Relaxed structures from a DFT study of these cases:
- an N dangling bond (backed by two Si) with added F near the interface of nitrided SiO2 on Si(001)
- an N dangling bond (backed by two Si) near the interface of nitrided SiO2 on Si(001)

They can include metastable forms and reference structures, such as a clean host or a free molecule. Learned potentials proposed many of the starting structures, and made any amorphous part.

A periodic cell (FH5N9O79Si169, net moment 1 μB), relaxed in r2SCAN:
263
Lattice="12.1738 0 0 0 12.1738 0 0.1774 0.0424 29.7856" pbc="T T T"
O 0.734 5.8 0.147
O 4.876 9.869 0.195
Si 10.695 11.757 0.312
Si 1.615 0.307 0.351
O 7.234 2.578 0.372
Si 8.771 3.072 0.564
Si 4.021 5.398 0.551
Si 10.77 7.915 0.571
Si 6.371 10.402 0.602
Si 5.786 1.925 0.688
O 1.265 3.449 0.686
Si 8.482 7.022 0.689
Si 3.416 9.306 0.698
Si 0.066 6.375 1.563
Si 9.807 1.282 1.75
Si 1.412 2.225 1.757
Si 10.93 9.903 1.804
Si 4.859 3.692 1.917
Si 8.607 4.999 1.885
Si 3.75 7.312 1.873
Si 7.352 8.662 1.898
Si 6.105 0.05 2.035
Si 2.416 10.956 1.968
Si 11.652 1.85 3.116
Si 10.554 5.463 3.09
Si 1.836 6.775 3.125
Si 8.037 0.63 3.223
Si 6.744 4.343 3.2
Si 5.556 7.935 3.232
Si 9.165 9.297 3.244
Si 0.59 10.318 3.238
Si 3.087 2.981 3.256
Si 4.237 11.644 3.309
Si 0.036 0.033 4.546
Si 7.38 2.491 4.543
Si 11.055 3.667 4.526
Si 2.428 4.898 4.491
Si 9.854 7.339 4.457
Si 6.147 6.123 4.605
Si 1.248 8.52 4.592
Si 4.899 9.763 4.582
Si 3.699 1.257 4.699
Si 8.58 11.036 4.669
Si 9.213 3.087 5.895
Si 0.662 4.286 5.917
Si 4.271 5.497 5.883
Si 8.024 6.731 5.875
Si 11.601 7.926 5.926
Si 3.084 9.139 5.934
Si 6.725 10.386 5.947
Si 1.839 0.624 5.964
Si 5.578 1.864 5.954
Si 10.431 11.612 5.969
Si 6.141 0.028 7.317
Si 9.804 1.272 7.294
Si 1.26 2.474 7.301
Si 4.915 3.695 7.282
Si 8.599 4.912 7.27
Si 0.046 6.106 7.288
Si 3.689 7.305 7.287
Si 7.373 8.538 7.266
Si 11.018 9.753 7.301
Si 2.473 10.96 7.299
Si 7.986 0.627 8.644
Si 6.753 4.311 8.627
Si 5.537 7.914 8.625
Si 9.182 9.147 8.647
Si 11.619 1.865 8.663
Si 3.095 3.069 8.651
Si 10.408 5.513 8.655
Si 1.87 6.704 8.659
Si 0.67 10.334 8.667
Si 4.303 11.578 8.65
Si 3.683 1.229 9.997
Si 7.367 2.464 9.97
Si 11.027 3.698 10.011
Si 2.507 4.896 10.034
Si 6.15 6.119 10.027
Si 9.785 7.33 10.029
Si 1.26 8.51 10.046
Si 4.902 9.733 9.998
Si 8.576 10.966 10.006
Si 0.059 12.181 9.988
Si 5.531 1.845 11.303
Si 9.193 3.085 11.329
Si 6.733 10.338 11.341
Si 10.421 11.56 11.342
Si 1.871 0.593 11.368
Si 0.682 4.274 11.385
Si 4.329 5.533 11.411
Si 7.972 6.711 11.406
Si 11.598 7.923 11.412
Si 3.086 9.118 11.4
Si 9.835 1.248 12.63
Si 6.083 12.175 12.643
Si 1.305 2.426 12.716
Si 4.989 3.664 12.684
Si 8.587 4.861 12.751
Si 12.213 6.079 12.754
Si 3.712 7.347 12.832
Si 7.343 8.544 12.752
Si 10.994 9.768 12.769
Si 2.422 10.93 12.757
Si 7.96 0.648 13.867
Si 11.646 1.794 14.05
Si 3.189 3.029 14.011
Si 4.271 11.542 14.046
Si 6.776 4.233 14.121
Si 10.419 5.401 14.132
Si 1.823 6.716 14.141
Si 9.159 9.169 14.113
Si 5.569 7.964 14.203
Si 0.609 10.339 14.201
Si 2.514 4.814 15.344
Si 8.524 11.117 15.32
Si 3.757 1.211 15.388
Si 7.412 2.344 15.38
Si 9.799 7.273 15.382
Si 12.184 0.03 15.543
Si 11.037 3.544 15.494
Si 6.172 6.033 15.495
Si 1.17 8.498 15.594
Si 4.959 9.865 15.559
Si 5.752 1.268 16.64
Si 9.37 2.39 16.7
Si 0.88 3.844 16.704
Si 4.166 5.776 16.705
Si 7.941 6.955 16.733
Si 6.613 11.205 16.717
Si 10.113 12.15 16.717
Si 1.87 0.89 16.751
Si 3.178 8.855 16.796
Si 11.38 8.051 16.906
H 10.803 9.424 16.934
O 3.699 7.315 16.984
O 7.283 8.48 17.004
O 1.392 2.383 17.278
O 0.713 4.884 17.942
H 5.571 1.836 18.001
O 2.348 12.111 17.993
O 9.037 3.189 18.131
O 4.211 5.071 18.174
N 9.959 11.307 18.254
N 2.995 9.437 18.426
O 0.423 10.472 18.408
N 7.177 10.771 18.369
Si 7.027 9.064 18.519
Si 1.975 10.766 18.842
Si 8.401 6.654 19.034
O 5.543 8.659 18.961
Si 8.47 11.632 19.118
Si 11.206 10.565 19.237
O 8.201 1.063 19.279
Si 11.187 7.444 19.272
O 8.11 8.245 19.426
Si 8.388 2.663 19.535
Si 0.825 5.181 19.532
O 7.129 5.789 19.51
Si 4.049 8.644 19.576
Si 3.792 5.494 19.697
N 9.94 6.182 19.682
O 0.422 6.75 19.737
O 3.683 7.092 19.847
O 6.906 3.246 19.884
O 2.324 4.89 20.049
N 10.97 9 20.067
O 11.859 4.293 20.255
O 2.041 10.999 20.425
O 11.326 11.697 20.409
Si 6.537 4.69 20.536
O 4.935 4.86 20.649
O 8.759 11.123 20.629
Si 10.357 4.761 20.709
N 9.382 3.275 20.824
O 4.013 9.426 20.968
Si 10.077 11.667 21.451
Si 3.05 10.56 21.641
Si 10.777 9.012 21.819
O 7.326 4.997 21.917
O 9.79 0.886 22.114
O 3.924 11.779 22.118
O 10.517 5.324 22.237
O 9.498 8.152 22.298
Si 9.289 2.393 22.367
O 10.48 10.488 22.449
O 12.125 8.52 22.56
O 2.23 9.813 22.818
O 7.848 2.27 23.104
O 5.668 0.765 23.162
O 10.403 3.008 23.354
Si 7.045 5.656 23.368
Si 3.986 0.536 23.526
F 2.331 0.611 23.51
Si 11.026 4.484 23.535
O 5.459 5.493 23.499
O 7.412 7.231 23.487
O 0.459 4.457 23.606
Si 1 9.185 23.615
Si 8.725 8.164 23.735
Si 6.88 1.292 24.027
O 2.938 5.248 24.072
O 3.965 2.126 24.192
O 8.383 9.655 24.295
O 7.806 0.068 24.548
O 7.837 4.822 24.507
O 1.47 7.979 24.589
O 0.313 10.293 24.56
Si 1.59 4.661 24.737
Si 4.408 5.482 24.701
H 9.575 7.509 24.725
O 4.133 11.632 24.797
O 10.414 5.066 24.912
Si 8.668 11.028 25.128
O 10.227 11.499 25.086
O 6.273 2.055 25.39
O 4.549 6.914 25.445
Si 4.718 2.602 25.512
O 1.83 3.329 25.604
Si 9.002 4.691 25.621
O 4.739 4.238 25.688
Si 11.62 10.975 25.714
O 1.089 5.709 25.846
O 5.347 9.511 25.839
Si 0.92 7.284 25.937
Si 4.34 10.782 26.099
O 11.521 7.521 26.21
O 9.083 3.202 26.252
Si 5.28 7.989 26.408
O 0.311 12.114 26.466
O 2.972 10.088 26.695
O 8.315 10.78 26.697
O 8.713 5.713 26.824
O 6.762 7.482 26.763
N 3.805 2.12 26.95
O 11.234 9.96 26.917
Si 2.304 2.957 27.095
O 1.72 7.828 27.223
H 7.333 1.329 27.334
O 9.238 8.243 27.297
Si 10.833 8.467 27.312
O 4.867 11.778 27.301
O 10.823 1.579 27.539
Si 8.145 7.07 27.457
Si 9.397 2.315 27.568
O 4.326 8.053 27.729
Si 2.885 8.814 27.689
Si 12.252 0.883 27.752
N 8.225 1.092 27.761
O 1.198 2.021 27.788
Si 4.221 0.887 28.055
O 2.309 4.277 28.077
Si 8.42 11.601 28.082
O 9.504 3.349 28.841
O 11.385 8.149 28.795
O 9.835 11.416 28.89
O 2.963 0.426 28.993
O 7.91 6.819 29.035
O 7.303 10.909 29.04
O 5.336 1.501 29.061
H 5.104 5.644 29.177
O 2.574 9.235 29.218
N 0.213 0.119 29.343
Si 2.071 4.722 29.618

A periodic cell (FH5N9O79Si169, charge -1), relaxed in r2SCAN:
263
Lattice="12.1738 0 0 0 12.1738 0 0.1774 0.0424 29.7856" pbc="T T T"
O 0.726 5.756 0.146
O 4.831 9.813 0.198
Si 1.582 0.287 0.348
O 7.184 2.579 0.318
Si 10.663 11.734 0.3
Si 5.749 1.882 0.641
Si 8.729 3.046 0.551
O 1.298 3.405 0.647
Si 4.023 5.379 0.565
Si 10.75 7.875 0.584
Si 6.329 10.355 0.595
Si 8.462 7 0.702
Si 3.412 9.218 0.799
Si 0.064 6.343 1.561
Si 9.771 1.26 1.727
Si 1.394 2.198 1.747
Si 10.925 9.881 1.785
Si 4.833 3.639 1.894
Si 8.586 4.968 1.87
Si 3.781 7.251 1.948
Si 7.337 8.643 1.899
Si 6.086 0.023 1.998
Si 2.402 10.933 1.954
Si 11.623 1.843 3.097
Si 10.539 5.44 3.082
Si 1.829 6.741 3.141
Si 8.011 0.608 3.21
Si 6.719 4.312 3.188
Si 9.158 9.283 3.234
Si 0.579 10.302 3.232
Si 3.064 2.956 3.254
Si 5.58 7.903 3.279
Si 4.224 11.633 3.295
Si 9.848 7.326 4.442
Si 12.197 0.023 4.524
Si 7.37 2.469 4.528
Si 11.038 3.649 4.519
Si 2.419 4.868 4.495
Si 6.157 6.085 4.619
Si 1.24 8.508 4.583
Si 4.892 9.757 4.573
Si 3.694 1.236 4.691
Si 8.572 11.023 4.654
Si 5.569 1.856 5.949
Si 9.198 3.074 5.891
Si 0.648 4.268 5.916
Si 4.264 5.481 5.886
Si 8.032 6.712 5.88
Si 11.595 7.914 5.918
Si 3.078 9.13 5.927
Si 6.72 10.377 5.941
Si 1.827 0.613 5.951
Si 10.422 11.608 5.958
Si 6.141 0.021 7.309
Si 9.801 1.264 7.287
Si 1.255 2.461 7.295
Si 4.915 3.685 7.281
Si 8.605 4.901 7.272
Si 0.043 6.097 7.279
Si 3.688 7.298 7.277
Si 7.372 8.53 7.256
Si 11.015 9.749 7.286
Si 2.468 10.953 7.287
Si 7.983 0.626 8.641
Si 3.091 3.064 8.647
Si 6.752 4.31 8.626
Si 5.536 7.911 8.618
Si 9.181 9.146 8.638
Si 4.299 11.577 8.64
Si 11.616 1.862 8.66
Si 10.411 5.509 8.655
Si 1.869 6.703 8.651
Si 0.667 10.332 8.659
Si 3.687 1.229 9.991
Si 7.372 2.466 9.967
Si 11.035 3.699 10.011
Si 2.509 4.898 10.027
Si 6.153 6.122 10.023
Si 9.79 7.332 10.022
Si 1.262 8.511 10.038
Si 4.904 9.733 9.987
Si 8.58 10.967 10
Si 0.062 12.181 9.982
Si 5.533 1.851 11.3
Si 9.198 3.092 11.327
Si 6.735 10.344 11.333
Si 10.427 11.565 11.338
Si 1.875 0.6 11.364
Si 0.688 4.283 11.385
Si 4.331 5.54 11.406
Si 7.976 6.72 11.401
Si 11.603 7.929 11.408
Si 3.09 9.125 11.393
Si 9.847 1.258 12.625
Si 6.091 12.182 12.637
Si 1.319 2.439 12.715
Si 4.994 3.675 12.681
Si 8.596 4.873 12.748
Si 7.348 8.554 12.749
Si 12.225 6.093 12.757
Si 3.718 7.358 12.83
Si 11.005 9.776 12.765
Si 2.433 10.939 12.752
Si 7.969 0.659 13.858
Si 11.659 1.81 14.045
Si 3.197 3.052 14.016
Si 4.28 11.556 14.044
Si 6.781 4.249 14.114
Si 10.427 5.419 14.13
Si 1.835 6.735 14.148
Si 9.168 9.183 14.103
Si 5.576 7.981 14.2
Si 0.624 10.353 14.198
Si 8.543 11.134 15.313
Si 3.772 1.23 15.383
Si 7.423 2.359 15.365
Si 2.531 4.84 15.363
Si 9.806 7.294 15.381
Si 12.205 0.048 15.536
Si 11.055 3.565 15.491
Si 6.179 6.05 15.495
Si 1.197 8.524 15.604
Si 4.973 9.885 15.562
Si 5.769 1.284 16.632
Si 1.886 0.914 16.745
Si 9.382 2.408 16.678
Si 0.891 3.866 16.71
Si 4.183 5.815 16.717
Si 7.947 6.973 16.727
Si 6.636 11.226 16.706
Si 10.136 12.171 16.705
Si 3.201 8.891 16.82
Si 11.397 8.08 16.892
H 10.826 9.455 16.935
O 3.72 7.352 17.023
O 7.272 8.492 17.012
O 1.405 2.402 17.282
H 5.593 1.848 17.996
O 0.726 4.887 17.966
O 2.368 12.151 18.003
O 9.041 3.215 18.106
O 4.243 5.137 18.201
N 9.992 11.335 18.251
O 0.46 10.491 18.424
N 7.208 10.8 18.363
Si 7.06 9.096 18.523
N 3.033 9.483 18.461
Si 2.005 10.809 18.854
Si 8.431 6.681 19.022
O 5.586 8.713 19.022
Si 8.502 11.659 19.109
Si 11.217 7.477 19.25
Si 11.232 10.585 19.233
O 8.232 1.089 19.285
O 8.155 8.275 19.412
Si 8.414 2.693 19.517
Si 0.859 5.226 19.544
O 7.168 5.824 19.534
Si 4.092 8.711 19.619
Si 3.829 5.56 19.721
N 9.975 6.212 19.663
O 0.459 6.798 19.718
O 6.936 3.275 19.887
O 3.729 7.16 19.917
O 2.359 4.955 20.066
N 10.996 9.022 20.066
O 11.905 4.358 20.309
O 2.074 11.079 20.439
O 11.36 11.715 20.407
Si 6.568 4.718 20.545
O 8.788 11.138 20.619
Si 10.382 4.81 20.703
O 4.966 4.894 20.658
N 9.431 3.308 20.786
O 4.065 9.547 20.999
Si 10.106 11.675 21.442
Si 2.982 10.549 21.686
Si 10.752 9.007 21.811
O 7.34 5.005 21.937
O 9.822 0.905 22.084
O 10.468 5.368 22.241
O 9.418 8.206 22.235
Si 9.382 2.429 22.318
O 10.514 10.496 22.439
O 3.647 11.825 22.377
O 12.034 8.429 22.612
O 2.124 9.693 22.733
O 5.94 0.816 22.874
O 7.965 2.381 23.1
O 10.515 3.011 23.292
O 5.42 5.574 23.439
Si 7.016 5.679 23.375
Si 11 4.527 23.531
O 7.407 7.244 23.496
Si 4.558 0.26 23.564
O 0.427 4.535 23.595
Si 0.939 9.102 23.635
Si 8.707 8.196 23.707
Si 7.037 1.332 23.947
O 2.887 5.245 23.972
O 3.887 1.622 24.213
O 8.352 9.681 24.265
O 7.955 0.13 24.471
O 7.745 4.829 24.542
O 0.278 10.241 24.55
Si 4.36 5.395 24.62
O 1.46 7.939 24.625
Si 1.573 4.673 24.712
H 9.613 7.559 24.658
O 5.065 11.41 24.683
O 10.333 5.045 24.903
Si 8.678 11.031 25.118
F 2.808 11.233 25.13
O 10.246 11.447 25.104
O 6.237 1.993 25.235
Si 4.643 2.401 25.431
O 4.653 4.021 25.403
O 1.858 3.314 25.532
Si 8.93 4.677 25.637
O 4.484 6.664 25.588
Si 11.628 10.919 25.741
O 5.01 9.281 25.785
O 1.099 5.671 25.866
Si 0.915 7.247 25.987
Si 4.144 10.721 25.964
O 11.505 7.467 26.211
O 9.016 3.18 26.252
Si 5.15 7.846 26.477
O 0.301 12.081 26.467
O 8.276 10.794 26.67
O 8.657 5.701 26.837
O 6.7 7.478 26.765
N 3.773 2.099 26.919
O 11.246 9.902 26.936
Si 2.283 2.952 27.057
O 3.016 10.027 27.068
O 4.74 11.787 27.141
O 9.2 8.228 27.233
O 1.691 7.75 27.285
Si 10.8 8.414 27.307
O 10.773 1.533 27.487
Si 8.089 7.075 27.451
H 7.241 1.339 27.578
Si 9.358 2.287 27.568
Si 12.22 0.871 27.736
O 1.135 2.042 27.714
N 8.19 1.068 27.808
O 4.281 7.837 27.854
Si 2.875 8.676 27.862
Si 4.168 0.829 28.007
O 2.307 4.264 28.046
Si 8.382 11.567 28.087
O 9.489 3.325 28.83
O 11.317 8.068 28.79
O 9.804 11.364 28.877
O 2.909 0.454 28.977
O 5.319 1.421 29.005
O 7.895 6.845 29.035
O 7.257 10.856 29.017
H 5.137 5.624 29.217
N 0.177 0.123 29.326
O 2.505 8.941 29.414
Si 2.08 4.702 29.599

A periodic cell (FH5N9O79Si169, charge -1), relaxed in r2SCAN:
263
Lattice="12.1738 0 0 0 12.1738 0 0.1774 0.0424 29.7856" pbc="T T T"
O 0.738 5.82 0.147
O 4.877 9.88 0.192
Si 10.696 11.764 0.327
Si 1.615 0.327 0.365
O 7.232 2.603 0.36
Si 8.773 3.083 0.575
Si 4.025 5.411 0.567
Si 10.769 7.923 0.581
Si 6.372 10.409 0.615
Si 5.79 1.94 0.697
O 1.258 3.474 0.699
Si 8.484 7.03 0.702
Si 3.42 9.318 0.713
Si 0.066 6.385 1.57
Si 9.805 1.291 1.748
Si 1.411 2.238 1.76
Si 10.935 9.91 1.806
Si 4.859 3.697 1.918
Si 8.611 5.007 1.886
Si 3.753 7.327 1.876
Si 7.354 8.673 1.9
Si 6.109 0.062 2.028
Si 2.417 10.969 1.968
Si 11.651 1.861 3.12
Si 10.557 5.472 3.097
Si 1.84 6.784 3.131
Si 8.037 0.641 3.229
Si 6.743 4.355 3.206
Si 5.56 7.945 3.24
Si 9.168 9.305 3.249
Si 0.595 10.325 3.244
Si 3.084 2.992 3.262
Si 4.24 11.66 3.311
Si 0.039 0.041 4.541
Si 7.384 2.5 4.54
Si 11.055 3.674 4.527
Si 2.43 4.906 4.492
Si 9.857 7.351 4.456
Si 6.149 6.134 4.607
Si 1.251 8.531 4.593
Si 4.9 9.778 4.577
Si 3.704 1.265 4.698
Si 8.583 11.046 4.667
Si 9.211 3.099 5.899
Si 0.663 4.297 5.92
Si 4.272 5.507 5.888
Si 8.027 6.743 5.878
Si 11.604 7.935 5.929
Si 3.089 9.15 5.936
Si 6.726 10.396 5.947
Si 1.841 0.635 5.963
Si 5.579 1.879 5.956
Si 10.433 11.625 5.97
Si 6.144 0.039 7.314
Si 9.806 1.282 7.292
Si 1.261 2.484 7.299
Si 4.919 3.706 7.283
Si 8.602 4.925 7.27
Si 0.048 6.116 7.288
Si 3.692 7.316 7.287
Si 7.375 8.55 7.265
Si 11.021 9.765 7.298
Si 2.475 10.971 7.297
Si 7.987 0.638 8.644
Si 6.755 4.324 8.63
Si 5.539 7.925 8.627
Si 9.184 9.16 8.646
Si 4.305 11.59 8.649
Si 11.621 1.877 8.663
Si 3.097 3.079 8.652
Si 10.41 5.525 8.657
Si 1.873 6.716 8.66
Si 0.672 10.345 8.667
Si 0.061 0.019 9.987
Si 3.686 1.24 9.997
Si 7.37 2.476 9.969
Si 11.03 3.71 10.012
Si 2.509 4.907 10.034
Si 6.153 6.131 10.03
Si 9.788 7.342 10.028
Si 1.262 8.521 10.046
Si 4.905 9.745 9.997
Si 8.579 10.978 10.006
Si 5.534 1.856 11.304
Si 9.196 3.096 11.331
Si 6.736 10.35 11.342
Si 10.424 11.572 11.343
Si 1.872 0.604 11.369
Si 0.683 4.285 11.386
Si 4.331 5.544 11.413
Si 7.975 6.724 11.408
Si 11.6 7.935 11.413
Si 3.089 9.13 11.401
Si 9.838 1.26 12.631
Si 6.086 12.187 12.645
Si 1.308 2.438 12.718
Si 4.992 3.676 12.687
Si 8.591 4.873 12.754
Si 12.216 6.091 12.756
Si 3.713 7.359 12.835
Si 7.345 8.556 12.755
Si 10.997 9.78 12.771
Si 2.425 10.942 12.758
Si 7.963 0.66 13.87
Si 3.19 3.042 14.014
Si 4.275 11.554 14.048
Si 11.649 1.806 14.052
Si 6.778 4.245 14.122
Si 10.422 5.413 14.134
Si 1.825 6.728 14.143
Si 9.163 9.181 14.114
Si 5.573 7.976 14.205
Si 0.613 10.351 14.203
Si 8.527 11.13 15.324
Si 3.759 1.224 15.39
Si 7.414 2.357 15.383
Si 2.516 4.827 15.35
Si 9.801 7.285 15.386
Si 12.188 0.042 15.545
Si 11.04 3.556 15.498
Si 6.173 6.043 15.501
Si 1.175 8.51 15.598
Si 4.96 9.876 15.562
Si 5.755 1.277 16.641
Si 9.371 2.402 16.701
Si 0.881 3.855 16.706
Si 4.169 5.788 16.706
Si 7.944 6.965 16.733
Si 6.617 11.215 16.718
Si 10.117 12.163 16.719
Si 1.873 0.902 16.753
Si 3.182 8.866 16.797
Si 11.385 8.062 16.908
H 10.808 9.434 16.948
O 3.703 7.326 16.999
O 7.285 8.49 17.01
O 1.395 2.395 17.285
O 0.712 4.891 17.949
H 5.576 1.841 18.005
O 2.351 12.125 17.999
O 9.041 3.199 18.138
O 4.216 5.082 18.178
N 9.964 11.32 18.259
N 2.999 9.45 18.431
O 0.428 10.484 18.416
N 7.18 10.781 18.374
Si 7.031 9.075 18.523
Si 1.981 10.778 18.846
Si 8.405 6.663 19.034
O 5.548 8.669 18.973
Si 8.474 11.642 19.12
Si 11.209 10.575 19.239
O 8.204 1.073 19.29
Si 11.191 7.454 19.272
O 8.114 8.253 19.431
Si 8.392 2.673 19.54
Si 0.828 5.191 19.537
O 7.134 5.799 19.517
Si 4.052 8.654 19.579
Si 3.796 5.505 19.698
N 9.943 6.191 19.689
O 0.425 6.76 19.744
O 6.91 3.256 19.892
O 3.686 7.102 19.854
O 2.328 4.901 20.054
N 10.974 9.01 20.072
O 11.864 4.305 20.268
O 2.047 11.013 20.429
O 11.33 11.706 20.414
Si 6.54 4.701 20.541
O 8.763 11.132 20.632
Si 10.36 4.773 20.716
O 4.938 4.87 20.654
N 9.385 3.285 20.831
O 4.014 9.434 20.973
Si 10.079 11.676 21.454
Si 3.054 10.569 21.645
Si 10.779 9.022 21.823
O 7.328 5.008 21.923
O 9.793 0.896 22.117
O 3.932 11.785 22.124
O 10.517 5.334 22.246
O 9.499 8.163 22.302
Si 9.292 2.402 22.372
O 10.483 10.497 22.453
O 12.127 8.531 22.566
O 2.23 9.823 22.82
O 7.851 2.278 23.11
O 5.672 0.774 23.169
O 10.408 3.015 23.358
Si 7.048 5.665 23.375
Si 3.99 0.544 23.533
F 2.334 0.625 23.503
Si 11.027 4.492 23.545
O 5.462 5.506 23.503
O 7.418 7.241 23.494
O 0.46 4.468 23.615
Si 1.001 9.197 23.621
Si 8.731 8.175 23.743
Si 6.883 1.303 24.038
O 2.94 5.261 24.074
O 3.967 2.134 24.199
O 8.388 9.665 24.302
O 7.839 4.828 24.512
O 7.81 0.077 24.553
O 1.471 7.991 24.594
O 0.317 10.308 24.563
Si 1.593 4.674 24.745
Si 4.409 5.494 24.706
H 9.584 7.519 24.728
O 4.128 11.638 24.801
O 10.413 5.069 24.922
Si 8.673 11.04 25.138
O 10.232 11.51 25.088
O 6.273 2.069 25.394
O 4.55 6.928 25.446
Si 4.716 2.612 25.522
O 1.836 3.344 25.612
Si 9 4.696 25.633
O 4.741 4.249 25.689
Si 11.624 10.987 25.722
O 5.347 9.523 25.844
O 1.093 5.723 25.851
Si 0.921 7.299 25.945
Si 4.339 10.795 26.108
O 11.522 7.531 26.213
O 9.078 3.208 26.263
Si 5.281 8.001 26.415
O 0.316 12.124 26.474
O 2.973 10.098 26.702
O 8.322 10.792 26.705
O 8.709 5.724 26.828
O 6.762 7.492 26.763
O 11.237 9.966 26.917
N 3.805 2.133 26.956
Si 2.303 2.97 27.107
O 1.722 7.843 27.228
O 9.237 8.253 27.289
Si 10.832 8.475 27.319
O 4.866 11.794 27.303
H 7.316 1.347 27.42
O 10.821 1.581 27.53
Si 8.145 7.082 27.466
Si 9.398 2.322 27.583
O 4.326 8.062 27.731
Si 2.887 8.827 27.703
Si 12.251 0.891 27.765
N 8.23 1.097 27.785
O 1.192 2.036 27.788
Si 4.221 0.902 28.068
O 2.31 4.29 28.087
Si 8.426 11.604 28.099
O 9.514 3.358 28.849
O 11.379 8.154 28.799
O 9.844 11.413 28.895
O 2.961 0.444 28.997
O 7.913 6.835 29.04
O 7.305 10.908 29.044
O 5.343 1.514 29.062
H 5.102 5.657 29.187
O 2.576 9.245 29.227
N 0.213 0.131 29.348
Si 2.075 4.74 29.631
